Relaxed crystal structures

TmHg5 (Cmmm), relaxed in r2SCAN:
{"group": "Cmmm", "cell": {"a": 4.384, "b": 13.435, "c": 4.743}, "sites": [["Tm", "2a", 0, 0, 0], ["Hg", "2c", 0.5, 0, 0.5], ["Hg", "4i", 0, 0.3327, 0], ["Hg", "4j", 0, 0.163, 0.5]]}

Zr5Al (Cmmm), relaxed in r2SCAN:
{"group": "Cmmm", "cell": {"a": 4.429, "b": 13.423, "c": 4.409}, "sites": [["Zr", "2a", 0, 0, 0], ["Zr", "4i", 0, 0.3374, 0], ["Zr", "4j", 0, 0.1615, 0.5], ["Al", "2c", 0.5, 0, 0.5]]}

LuPt5 (Cmmm), relaxed in r2SCAN:
{"group": "Cmmm", "cell": {"a": 4.004, "b": 12.201, "c": 3.991}, "sites": [["Lu", "2a", 0, 0, 0], ["Pt", "2c", 0.5, 0, 0.5], ["Pt", "4i", 0, 0.3359, 0], ["Pt", "4j", 0, 0.1714, 0.5]]}

Cu5As (Cmmm), relaxed in r2SCAN:
{"group": "Cmmm", "cell": {"a": 3.648, "b": 11.063, "c": 3.652}, "sites": [["Cu", "2a", 0, 0, 0], ["Cu", "4i", 0, 0.3282, 0], ["Cu", "4j", 0, 0.1683, 0.5], ["As", "2c", 0.5, 0, 0.5]]}

NbPt5 (Cmmm), relaxed in r2SCAN:
{"group": "Cmmm", "cell": {"a": 3.935, "b": 11.855, "c": 4.003}, "sites": [["Nb", "2a", 0, 0, 0], ["Pt", "2c", 0.5, 0, 0.5], ["Pt", "4i", 0, 0.3409, 0], ["Pt", "4j", 0, 0.1647, 0.5]]}
